Relaxed structures from a DFT study of As on O's site in Al2O3 (R-3c)

They can include metastable forms and reference structures, such as a clean host or a free molecule. Learned potentials proposed many of the starting structures, and made any amorphous part.

A periodic cell (Al76AsO113, charge +1), relaxed in HSE06:
190
Lattice="4.7529 10.9763 -4.3267 7.1293 -9.6043 -4.3267 -11.8822 -1.372 -4.3267" pbc="T T T"
O -0.751 -1.407 -11.952
O 1.645 0.128 -11.902
O -0.927 1.396 -11.906
Al 0.002 0.073 -11.062
Al -0.169 -2.557 -10.691
Al -2.391 1.386 -10.577
Al 2.382 1.369 -10.56
O -1.974 -5.438 -9.792
O -1.814 -2.791 -9.808
O 0.707 -1.198 -9.758
O -3.917 -4.085 -9.749
O 3.115 -2.866 -9.748
O 5.481 -1.266 -9.734
O -4.06 -1.233 -9.736
O -1.466 0.025 -9.744
O 3.292 -0.013 -9.729
O 5.475 1.246 -9.73
O -4.03 1.266 -9.734
O 0.726 1.295 -9.746
O -1.651 2.864 -9.735
O 3.111 2.856 -9.733
O -3.848 4.122 -9.705
O 0.937 4.131 -9.743
O -1.646 5.374 -9.74
As 0.457 -4.216 -9.29
Al -0.52 -6.197 -9.24
Al -4.771 -5.483 -8.896
Al 2.364 -1.396 -8.895
Al 7.123 -1.379 -8.901
Al -2.413 -1.323 -8.898
Al -4.751 2.732 -8.896
Al 4.759 2.731 -8.875
Al 0.004 2.762 -8.9
Al -2.369 6.857 -8.899
Al -2.457 -4.059 -8.463
Al -4.763 -8.222 -8.422
Al -4.77 0.002 -8.42
Al 0 0.017 -8.421
Al 4.741 -0.002 -8.403
Al 9.473 0.018 -8.447
Al -2.366 4.106 -8.429
Al 2.392 4.11 -8.416
Al -4.759 8.24 -8.407
Al 2.472 -4.212 -8.234
O -0.668 -4.072 -7.697
O -0.928 -9.641 -7.557
O -3.1 -8.333 -7.584
O -0.715 -6.819 -7.583
O -5.476 -6.742 -7.571
O -3.287 -5.469 -7.581
O -5.484 -4.224 -7.565
O -3.121 -2.612 -7.573
O 6.391 -2.628 -7.587
O -5.687 -1.368 -7.568
O 3.841 -1.374 -7.566
O 8.547 -1.356 -7.61
O -0.924 -1.35 -7.584
O -3.117 -0.101 -7.577
O 1.648 -0.103 -7.579
O 6.387 -0.101 -7.57
O -5.478 1.494 -7.591
O -0.732 1.492 -7.581
O 4.021 1.487 -7.567
O 8.77 1.487 -7.574
O 1.459 2.746 -7.581
O -3.313 2.757 -7.567
O -0.725 4.003 -7.588
O 4.025 4.006 -7.559
O -7.944 5.639 -7.627
O -3.061 5.599 -7.588
O 1.664 5.595 -7.599
O -5.7 6.862 -7.552
O -0.913 6.854 -7.575
O -3.106 8.109 -7.571
O 4.098 -4.237 -7.531
O 1.693 -2.602 -7.516
O 6.204 2.746 -7.543
O 8.777 4.001 -7.544
O -5.533 4.077 -7.441
O 1.613 -5.524 -7.324
Al 9.414 -2.738 -6.788
Al -7.112 1.322 -6.761
Al -4.636 5.547 -6.761
Al 0.013 5.479 -6.756
Al -7.125 -6.854 -6.731
Al -2.381 -6.855 -6.715
Al 2.442 -6.919 -6.658
Al -4.76 -2.741 -6.728
Al 0.026 -2.67 -6.685
Al 4.77 -2.73 -6.708
Al -2.375 1.369 -6.735
Al 2.372 1.372 -6.742
Al 7.122 1.378 -6.728
Al 4.751 5.492 -6.727
Al -2.374 9.569 -6.71
Al -4.752 -5.479 -6.254
Al 0.11 -5.516 -6.284
Al -2.375 -1.373 -6.26
Al 7.095 -1.338 -6.258
Al -0.002 2.733 -6.267
Al 2.37 6.865 -6.274
Al 2.378 -9.635 -6.24
Al 4.765 -5.488 -6.22
Al -7.14 -1.412 -6.243
Al 2.399 -1.362 -6.241
Al -4.725 2.748 -6.232
Al 4.751 2.752 -6.237
Al -2.346 6.862 -6.244
Al 7.131 6.864 -6.242
O -1.598 -5.585 -5.476
O 3.111 -8.153 -5.387
O 0.932 -6.899 -5.362
O 5.661 -6.88 -5.409
O 7.782 -5.621 -5.431
O -8.784 -3.998 -5.393
O -4.014 -4.008 -5.415
O 0.728 -3.99 -5.398
O 5.478 -3.999 -5.392
O -6.203 -2.763 -5.41
O -1.445 -2.741 -5.428
O 3.303 -2.747 -5.391
O -8.789 -1.467 -5.403
O -4.018 -1.499 -5.416
O 0.74 -1.468 -5.396
O 5.464 -1.473 -5.403
O -6.408 0.024 -5.381
O -1.646 0.104 -5.418
O 3.105 0.121 -5.404
O -3.823 1.355 -5.409
O 0.92 1.369 -5.418
O 5.655 1.382 -5.394
O -8.582 1.476 -5.393
O -6.329 2.404 -5.414
O -1.645 2.618 -5.419
O 3.101 2.64 -5.401
O -4.003 4.225 -5.387
O 0.718 4.221 -5.447
O 5.475 4.243 -5.371
O -1.457 5.475 -5.415
O 3.294 5.492 -5.422
O 0.719 6.746 -5.436
O 5.479 6.749 -5.397
O 3.096 8.352 -5.435
O 0.917 9.593 -5.418
O 3.166 -5.625 -5.316
Al 4.751 -8.238 -4.559
Al -2.353 -4.125 -4.597
Al 2.385 -4.126 -4.556
Al -9.523 0.015 -4.558
Al -4.716 -0.039 -4.569
Al -0.002 -0.001 -4.57
Al 4.747 0.003 -4.561
Al -2.348 4.085 -4.561
Al 2.357 4.129 -4.631
Al 4.739 8.232 -4.614
Al -4.742 -2.763 -4.088
Al 0.011 -2.752 -4.076
Al 4.747 -2.745 -4.073
Al -2.378 1.354 -4.094
Al 2.364 1.362 -4.102
Al -0.038 5.489 -4.122
Al 4.735 5.516 -4.071
Al 2.376 -6.86 -4.05
Al -7.032 1.194 -4.02
O -0.917 -4.12 -3.252
O -3.094 -2.863 -3.262
O -0.721 -1.269 -3.25
O -3.287 -0.023 -3.257
O -0.736 1.239 -3.256
O 1.607 2.838 -3.273
O -0.916 4.1 -3.26
O 1.6 5.366 -3.318
O 1.647 -5.374 -3.223
O 3.831 -4.108 -3.217
O 1.65 -2.857 -3.232
O -5.478 -1.286 -3.238
O 4.017 -1.26 -3.234
O 1.452 0 -3.245
O -5.437 1.212 -3.211
O 4.004 1.258 -3.234
O -3.076 2.834 -3.231
O 3.823 4.139 -3.199
Al -2.369 -1.381 -2.424
Al 2.367 -1.37 -2.401
Al -0.058 2.709 -2.413
Al 2.197 4.073 -2.049
Al -0.004 -0.007 -1.927
O 0.919 -1.372 -1.082
O -1.657 -0.108 -1.097
O 0.728 1.484 -1.092

A periodic cell (Al76AsO113, net moment 1 μB), relaxed in HSE06:
190
Lattice="4.7529 10.9763 -4.3267 7.1293 -9.6043 -4.3267 -11.8822 -1.372 -4.3267" pbc="T T T"
O -0.726 -1.471 -11.899
O 1.646 0.114 -11.893
O -0.946 1.39 -11.866
Al -0.005 0.01 -11.055
Al 0.016 -2.732 -10.575
Al -2.375 1.38 -10.553
Al 2.377 1.374 -10.584
O 3.303 -0.005 -9.758
O 5.48 1.253 -9.758
O -1.627 -5.317 -9.698
O -3.827 -4.093 -9.704
O 0.928 -4.112 -9.734
O 3.11 -2.858 -9.741
O -1.637 -2.832 -9.735
O -4.011 -1.261 -9.738
O 0.732 -1.255 -9.74
O 5.487 -1.266 -9.742
O -1.451 0.005 -9.729
O -4.015 1.259 -9.724
O 0.73 1.264 -9.734
O -1.653 2.86 -9.712
O 3.102 2.857 -9.744
O -3.828 4.118 -9.721
O 0.92 4.119 -9.724
O -1.655 5.382 -9.71
Al 0.017 -5.481 -8.88
Al -2.368 -1.363 -8.891
Al 2.385 -1.37 -8.917
Al 7.133 -1.383 -8.896
Al -4.744 2.741 -8.891
Al 0.001 2.746 -8.884
Al 4.75 2.732 -8.918
Al -2.379 6.863 -8.884
Al -4.78 -5.448 -8.849
Al -2.376 -4.101 -8.392
Al 2.368 -4.114 -8.417
Al -4.733 0.009 -8.412
Al 0.008 0 -8.413
Al 4.766 -0.017 -8.437
Al 9.507 0.005 -8.419
Al -2.367 4.118 -8.392
Al 2.384 4.122 -8.418
Al -4.757 8.241 -8.408
Al -4.759 -8.201 -8.343
O -0.933 -9.602 -7.589
O -3.106 -8.339 -7.555
O -0.736 -6.742 -7.575
O 1.449 -5.488 -7.571
O -5.496 -4.223 -7.556
O -0.725 -4.22 -7.562
O 3.989 -4.207 -7.559
O -3.098 -2.625 -7.561
O 1.64 -2.637 -7.583
O 6.412 -2.637 -7.57
O -5.635 -1.391 -7.584
O -0.918 -1.368 -7.573
O 3.842 -1.394 -7.602
O 8.587 -1.345 -7.569
O -3.098 -0.108 -7.571
O 1.674 -0.123 -7.603
O 6.405 -0.12 -7.578
O -5.475 1.487 -7.575
O -0.725 1.484 -7.575
O 4.048 1.467 -7.627
O 8.775 1.48 -7.564
O -3.288 2.743 -7.558
O 1.459 2.747 -7.587
O 6.218 2.73 -7.584
O -5.444 4.018 -7.571
O -0.72 4.001 -7.552
O 4.043 4.011 -7.602
O -7.837 5.625 -7.569
O -3.095 5.602 -7.56
O 1.653 5.599 -7.569
O -5.664 6.868 -7.564
O -0.919 6.859 -7.563
O -3.106 8.12 -7.581
O -5.506 -6.736 -7.515
O -3.3 -5.464 -7.538
O 8.748 4.001 -7.542
Al -7.154 1.392 -6.764
Al 2.405 1.383 -6.801
Al -7.147 -6.863 -6.704
Al 2.351 -6.875 -6.732
Al -2.38 -6.85 -6.723
Al -4.747 -2.75 -6.721
Al -0.008 -2.743 -6.729
Al 4.764 -2.733 -6.737
Al 9.526 -2.676 -6.726
Al -2.366 1.372 -6.731
Al 7.14 1.358 -6.732
Al -4.738 5.497 -6.724
Al 0.006 5.487 -6.716
Al 4.76 5.491 -6.747
Al -2.387 9.606 -6.748
Al 2.366 -9.613 -6.259
Al -7.133 -1.377 -6.26
Al -2.386 -1.376 -6.253
Al 2.372 -1.415 -6.294
Al 7.148 -1.376 -6.256
Al 4.803 2.739 -6.292
Al 2.375 6.878 -6.263
Al -4.764 -5.491 -6.223
Al -0.007 -5.486 -6.247
Al 4.656 -5.417 -6.233
Al -4.756 2.746 -6.249
Al 0.024 2.723 -6.238
Al 7.132 6.847 -6.243
Al -2.363 6.853 -6.244
Al -9.565 2.904 -6.144
O 3.204 0.02 -5.489
O 0.933 1.264 -5.5
O 3.176 2.603 -5.531
O 3.084 -8.127 -5.405
O 0.911 -6.867 -5.419
O -1.652 -5.597 -5.408
O 3.058 -5.594 -5.399
O -8.779 -4.008 -5.405
O -4.033 -4.002 -5.398
O 0.718 -4.01 -5.406
O 5.454 -3.99 -5.385
O 3.288 -2.752 -5.407
O -6.216 -2.743 -5.409
O -1.465 -2.746 -5.412
O -8.8 -1.472 -5.43
O -4.034 -1.486 -5.41
O 0.722 -1.506 -5.428
O 5.507 -1.506 -5.418
O -6.421 0.116 -5.426
O -1.668 0.101 -5.414
O -8.603 1.407 -5.411
O -3.843 1.366 -5.409
O 5.71 1.363 -5.429
O -6.404 2.64 -5.409
O -1.632 2.62 -5.385
O -4.021 4.227 -5.4
O 0.767 4.228 -5.401
O 5.508 4.236 -5.434
O -1.444 5.48 -5.394
O 3.341 5.533 -5.445
O 0.738 6.746 -5.409
O 5.497 6.761 -5.4
O 3.102 8.346 -5.405
O 0.91 9.597 -5.414
O 5.54 -6.818 -5.328
O 7.797 -5.552 -5.282
Al 2.547 4.145 -4.666
Al -2.38 -4.115 -4.568
Al 2.354 -4.113 -4.554
Al -9.54 0.011 -4.576
Al -4.783 -0.01 -4.576
Al -0.031 -0.033 -4.577
Al 4.863 -0.035 -4.584
Al -2.379 4.115 -4.557
Al 4.75 8.239 -4.559
Al 4.708 -8.25 -4.523
Al 2.51 1.021 -4.217
Al 2.364 -6.861 -4.084
Al -0.006 -2.753 -4.089
Al 4.733 -2.758 -4.081
Al -4.76 -2.747 -4.084
Al -2.435 1.348 -4.098
Al -7.143 1.377 -4.101
Al 0.035 5.47 -4.054
Al 4.815 5.531 -4.086
O -0.923 -4.115 -3.254
O -5.499 -1.268 -3.259
O 1.433 -0.158 -3.294
O 4.104 1.202 -3.293
O -5.499 1.255 -3.255
O 3.924 4.18 -3.283
O 1.646 -5.382 -3.244
O 3.822 -4.124 -3.233
O -3.112 -2.858 -3.245
O 1.642 -2.888 -3.239
O -0.755 -1.294 -3.245
O 4.028 -1.275 -3.248
O -3.338 -0.018 -3.25
O -0.863 1.166 -3.196
As 1.546 2.678 -3.242
O -3.132 2.852 -3.238
O -1.015 4.153 -3.199
O 1.665 5.485 -3.206
Al -2.398 -1.372 -2.405
Al 2.376 -1.423 -2.388
Al -0.377 2.686 -2.276
Al -0.022 -0.039 -1.914
O 0.917 -1.385 -1.073
O -1.675 -0.119 -1.063
O 0.625 1.442 -0.99

A periodic cell (Al76AsO113, charge -1), relaxed in HSE06:
190
Lattice="4.7529 10.9763 -4.3267 7.1293 -9.6043 -4.3267 -11.8822 -1.372 -4.3267" pbc="T T T"
O -0.725 -1.469 -11.898
O 1.651 0.112 -11.886
O -0.951 1.394 -11.863
Al -0.002 0.014 -11.057
Al 0.014 -2.732 -10.577
Al -2.373 1.38 -10.557
Al 2.381 1.372 -10.592
O 3.304 -0.007 -9.754
O 5.486 1.254 -9.755
O -1.632 -5.332 -9.695
O -3.829 -4.087 -9.695
O 0.926 -4.111 -9.734
O 3.104 -2.852 -9.743
O -1.636 -2.837 -9.734
O -4.006 -1.26 -9.739
O 0.73 -1.256 -9.739
O 5.484 -1.263 -9.742
O -1.451 0.003 -9.731
O -4.013 1.261 -9.726
O 0.73 1.265 -9.735
O -1.656 2.86 -9.717
O 3.103 2.857 -9.744
O -3.829 4.117 -9.725
O 0.921 4.119 -9.725
O -1.658 5.386 -9.715
Al 0.017 -5.488 -8.883
Al -2.365 -1.365 -8.892
Al 2.383 -1.367 -8.912
Al 7.134 -1.382 -8.895
Al -4.748 2.741 -8.889
Al -0.002 2.749 -8.877
Al 4.749 2.731 -8.918
Al -2.38 6.865 -8.886
Al -4.78 -5.444 -8.846
Al -4.756 -8.203 -8.362
Al -2.373 -4.106 -8.396
Al 2.364 -4.11 -8.418
Al -4.732 0.009 -8.409
Al 0.012 0.006 -8.412
Al 4.765 -0.015 -8.435
Al 9.507 0.005 -8.418
Al -2.372 4.119 -8.398
Al 2.383 4.123 -8.419
Al -4.758 8.248 -8.407
O -0.922 -9.611 -7.569
O -3.102 -8.338 -7.552
O -0.722 -6.734 -7.555
O 1.453 -5.483 -7.568
O -5.496 -4.224 -7.555
O -0.722 -4.217 -7.564
O 3.975 -4.199 -7.556
O -3.091 -2.626 -7.561
O 1.64 -2.633 -7.581
O 6.411 -2.634 -7.572
O -5.62 -1.401 -7.589
O -0.915 -1.366 -7.574
O 3.842 -1.39 -7.595
O 8.59 -1.34 -7.563
O -3.094 -0.107 -7.572
O 1.68 -0.125 -7.606
O 6.406 -0.118 -7.578
O -5.471 1.486 -7.573
O -0.729 1.487 -7.582
O 4.05 1.463 -7.631
O 8.776 1.483 -7.566
O -3.288 2.744 -7.56
O 1.458 2.75 -7.591
O 6.223 2.729 -7.586
O -5.443 4.021 -7.577
O -0.733 4.004 -7.574
O 4.049 4.015 -7.614
O -7.836 5.626 -7.569
O -3.1 5.605 -7.566
O 1.654 5.614 -7.59
O -5.664 6.869 -7.565
O -0.924 6.864 -7.572
O -3.106 8.121 -7.581
O -5.509 -6.738 -7.511
O -3.298 -5.459 -7.528
O 8.75 4.004 -7.55
Al -7.166 1.396 -6.754
Al 2.404 1.385 -6.781
Al -7.145 -6.864 -6.706
Al -2.377 -6.851 -6.723
Al 2.356 -6.871 -6.732
Al -4.74 -2.753 -6.723
Al -0.005 -2.742 -6.728
Al 4.765 -2.733 -6.738
Al 9.523 -2.694 -6.726
Al -2.36 1.376 -6.732
Al 7.144 1.357 -6.731
Al -4.741 5.496 -6.727
Al -0.002 5.492 -6.734
Al 4.757 5.488 -6.745
Al -2.383 9.604 -6.742
Al 2.371 -9.612 -6.258
Al -7.121 -1.374 -6.258
Al -2.38 -1.374 -6.254
Al 2.373 -1.404 -6.284
Al 7.15 -1.378 -6.257
Al -4.754 2.745 -6.251
Al 4.808 2.739 -6.295
Al 2.371 6.874 -6.262
Al -4.763 -5.494 -6.224
Al -0.005 -5.487 -6.248
Al 4.666 -5.418 -6.238
Al 0.038 2.733 -6.214
Al 7.129 6.846 -6.244
Al -2.37 6.857 -6.245
Al -9.557 2.843 -6.122
O 3.19 2.606 -5.562
O 3.195 0.03 -5.463
O 0.924 1.243 -5.535
O 0.735 4.297 -5.493
O 3.091 -8.126 -5.406
O 0.918 -6.868 -5.417
O 5.555 -6.823 -5.354
O -1.649 -5.595 -5.408
O 3.065 -5.593 -5.399
O -8.78 -4.009 -5.405
O -4.033 -4.001 -5.401
O 0.72 -4.011 -5.405
O 5.451 -3.985 -5.383
O -6.211 -2.743 -5.409
O -1.463 -2.747 -5.414
O 3.287 -2.748 -5.403
O -8.794 -1.473 -5.429
O -4.027 -1.488 -5.409
O 0.721 -1.51 -5.427
O 5.506 -1.502 -5.418
O -6.397 0.106 -5.42
O -1.666 0.101 -5.417
O -3.836 1.367 -5.41
O 5.717 1.361 -5.431
O -6.379 2.645 -5.397
O -1.632 2.626 -5.386
O -4.022 4.232 -5.404
O 5.515 4.236 -5.444
O -1.464 5.495 -5.401
O 3.331 5.52 -5.449
O 0.731 6.77 -5.421
O 5.493 6.758 -5.402
O 3.102 8.344 -5.403
O 0.912 9.601 -5.412
O 7.794 -5.54 -5.254
O -8.528 1.412 -5.324
Al 2.491 4.119 -4.693
Al -2.378 -4.115 -4.568
Al 2.356 -4.113 -4.555
Al -9.536 0.027 -4.602
Al -4.773 -0.011 -4.576
Al -0.022 -0.021 -4.578
Al 4.86 -0.031 -4.58
Al -2.381 4.127 -4.561
Al 4.75 8.237 -4.559
Al 4.721 -8.245 -4.532
Al 2.511 1.048 -4.163
Al 2.367 -6.862 -4.087
Al 4.733 -2.756 -4.082
Al -4.756 -2.745 -4.085
Al -0.005 -2.749 -4.088
Al -7.132 1.371 -4.083
Al -2.43 1.351 -4.099
Al 0.046 5.461 -4.064
Al 4.8 5.519 -4.087
O -0.919 -4.113 -3.254
O -5.493 -1.27 -3.254
O 1.428 -0.171 -3.291
O -3.335 -0.018 -3.25
O 4.14 1.19 -3.287
O 3.948 4.18 -3.279
O 1.647 -5.383 -3.246
O 3.822 -4.124 -3.234
O -3.109 -2.852 -3.249
O 1.643 -2.89 -3.238
O -0.755 -1.298 -3.244
O 4.032 -1.281 -3.242
O -0.867 1.155 -3.199
O -5.489 1.254 -3.247
As 1.572 2.723 -3.244
O -3.135 2.854 -3.244
O -1.041 4.178 -3.205
O 1.653 5.506 -3.21
Al -2.391 -1.372 -2.404
Al 2.377 -1.423 -2.387
Al -0.349 2.699 -2.327
Al -0.014 -0.026 -1.912
O 0.919 -1.388 -1.071
O -1.675 -0.123 -1.063
O 0.612 1.422 -0.954

A periodic cell (Al76AsO113, charge +1), relaxed in DD-r2SCAN (32.2% exact exchange):
190
Lattice="4.7188 10.8976 -4.2966 7.0782 -9.5354 -4.2966 -11.797 -1.3622 -4.2966" pbc="T T T"
O -0.744 -1.395 -11.867
O 1.635 0.128 -11.818
O -0.917 1.387 -11.821
Al 0.004 0.073 -10.983
Al -0.166 -2.539 -10.616
Al -2.371 1.377 -10.502
Al 2.367 1.36 -10.486
O -1.961 -5.397 -9.722
O -3.89 -4.053 -9.679
O -1.799 -2.769 -9.739
O 3.096 -2.844 -9.677
O 5.444 -1.256 -9.664
O -4.029 -1.224 -9.666
O 0.704 -1.19 -9.689
O -1.454 0.026 -9.675
O 3.27 -0.011 -9.66
O 5.439 1.239 -9.661
O -3.999 1.259 -9.664
O 0.724 1.287 -9.676
O -1.636 2.843 -9.665
O 3.092 2.837 -9.665
O 0.932 4.102 -9.673
O -1.631 5.337 -9.67
O -3.818 4.094 -9.636
Al -0.52 -6.161 -9.182
As 0.451 -4.19 -9.223
Al -4.735 -5.442 -8.831
Al 2.349 -1.384 -8.831
Al 7.074 -1.367 -8.837
Al -2.394 -1.313 -8.833
Al -4.715 2.715 -8.829
Al 0.006 2.743 -8.836
Al 4.727 2.713 -8.811
Al -2.35 6.809 -8.834
Al -4.726 -8.161 -8.362
Al -2.438 -4.03 -8.403
Al -4.732 0.003 -8.36
Al 0.003 0.018 -8.362
Al 9.407 0.019 -8.387
Al -2.346 4.077 -8.368
Al 2.378 4.082 -8.357
Al 4.709 0 -8.344
Al -4.723 8.182 -8.347
Al 2.458 -4.179 -8.177
O -0.658 -4.042 -7.646
O 8.488 -1.345 -7.555
O -7.886 5.6 -7.574
O -0.918 -9.57 -7.504
O -3.075 -8.27 -7.53
O -0.706 -6.768 -7.53
O -5.435 -6.694 -7.516
O -3.261 -5.429 -7.526
O -5.444 -4.192 -7.51
O 4.071 -4.205 -7.477
O -3.096 -2.594 -7.519
O 1.684 -2.583 -7.462
O 6.347 -2.609 -7.532
O -5.643 -1.357 -7.513
O 3.817 -1.362 -7.511
O -0.914 -1.34 -7.53
O -3.092 -0.099 -7.523
O 1.638 -0.101 -7.525
O 6.343 -0.098 -7.516
O -5.436 1.482 -7.536
O -0.724 1.482 -7.527
O 3.994 1.477 -7.513
O 8.71 1.476 -7.518
O -3.285 2.738 -7.511
O 1.452 2.727 -7.526
O 6.162 2.728 -7.489
O -0.717 3.976 -7.533
O 3.998 3.979 -7.505
O 8.716 3.974 -7.49
O -3.037 5.559 -7.533
O 1.654 5.556 -7.544
O -5.656 6.812 -7.497
O -0.903 6.807 -7.52
O -3.082 8.052 -7.516
O -5.489 4.046 -7.392
O 1.608 -5.481 -7.27
Al -7.072 -6.804 -6.681
Al -2.361 -6.804 -6.666
Al -4.724 -2.721 -6.679
Al 4.738 -2.71 -6.659
Al 9.347 -2.716 -6.737
Al -7.056 1.313 -6.712
Al -2.354 1.36 -6.685
Al 2.358 1.363 -6.692
Al 7.074 1.37 -6.678
Al 0.015 5.441 -6.706
Al -4.6 5.506 -6.71
Al 4.72 5.453 -6.678
Al -2.354 9.502 -6.661
Al 2.428 -6.868 -6.609
Al 0.029 -2.651 -6.636
Al 2.364 -9.564 -6.195
Al 0.111 -5.476 -6.241
Al -4.716 -5.439 -6.209
Al 4.734 -5.447 -6.176
Al -7.086 -1.401 -6.198
Al -2.356 -1.362 -6.216
Al 2.384 -1.351 -6.196
Al 7.046 -1.327 -6.214
Al -4.688 2.728 -6.186
Al 0 2.715 -6.223
Al 4.719 2.733 -6.192
Al -2.327 6.814 -6.199
Al 2.356 6.817 -6.229
Al 7.082 6.816 -6.197
O 5.623 -6.83 -5.37
O 7.728 -5.578 -5.392
O -1.584 -5.543 -5.436
O -8.718 -3.969 -5.353
O -3.983 -3.979 -5.376
O 0.725 -3.961 -5.359
O 5.441 -3.97 -5.352
O -6.157 -2.742 -5.37
O -1.433 -2.721 -5.389
O 3.281 -2.727 -5.352
O -8.723 -1.454 -5.363
O -3.986 -1.487 -5.376
O 0.738 -1.456 -5.357
O 5.427 -1.46 -5.364
O -1.631 0.103 -5.379
O 3.085 0.12 -5.365
O -3.792 1.345 -5.37
O 0.915 1.361 -5.378
O 5.616 1.374 -5.355
O -8.517 1.473 -5.351
O -6.278 2.387 -5.373
O -1.63 2.601 -5.379
O 3.082 2.623 -5.361
O 0.716 4.191 -5.407
O -1.445 5.436 -5.376
O 3.272 5.454 -5.382
O 0.717 6.699 -5.396
O 5.443 6.703 -5.358
O 3.077 8.293 -5.395
O 0.912 9.526 -5.379
O 3.092 -8.094 -5.347
O 0.928 -6.848 -5.324
O 3.146 -5.583 -5.278
O -6.36 0.025 -5.341
O -3.97 4.195 -5.348
O 5.438 4.213 -5.332
Al -2.334 -4.094 -4.562
Al 2.342 4.101 -4.596
Al 4.707 8.174 -4.579
Al 4.72 -8.178 -4.524
Al 2.37 -4.096 -4.522
Al -9.451 0.017 -4.524
Al -4.679 -0.038 -4.535
Al 0 0 -4.535
Al 4.715 0.004 -4.527
Al -2.329 4.057 -4.526
Al -4.706 -2.742 -4.059
Al -2.358 1.345 -4.064
Al 2.349 1.354 -4.072
Al -0.036 5.451 -4.093
Al 2.361 -6.81 -4.02
Al 0.013 -2.732 -4.047
Al 4.715 -2.724 -4.044
Al -6.977 1.189 -3.988
Al 4.704 5.478 -4.043
O 1.59 5.33 -3.293
O 1.637 -5.335 -3.199
O -0.907 -4.089 -3.228
O 3.807 -4.077 -3.193
O -3.069 -2.841 -3.238
O 1.64 -2.835 -3.208
O -5.436 -1.276 -3.214
O -0.713 -1.259 -3.226
O 3.99 -1.25 -3.21
O -3.26 -0.022 -3.233
O 1.445 0.001 -3.22
O -5.394 1.205 -3.186
O -0.728 1.231 -3.231
O 3.977 1.251 -3.209
O -3.05 2.813 -3.206
O 1.598 2.819 -3.248
O -0.905 4.072 -3.235
O 3.8 4.113 -3.172
Al -2.349 -1.37 -2.404
Al 2.352 -1.36 -2.382
Al -0.056 2.691 -2.394
Al 2.181 4.047 -2.035
Al -0.001 -0.006 -1.912
O 0.914 -1.361 -1.072
O -1.642 -0.105 -1.087
O 0.726 1.474 -1.083
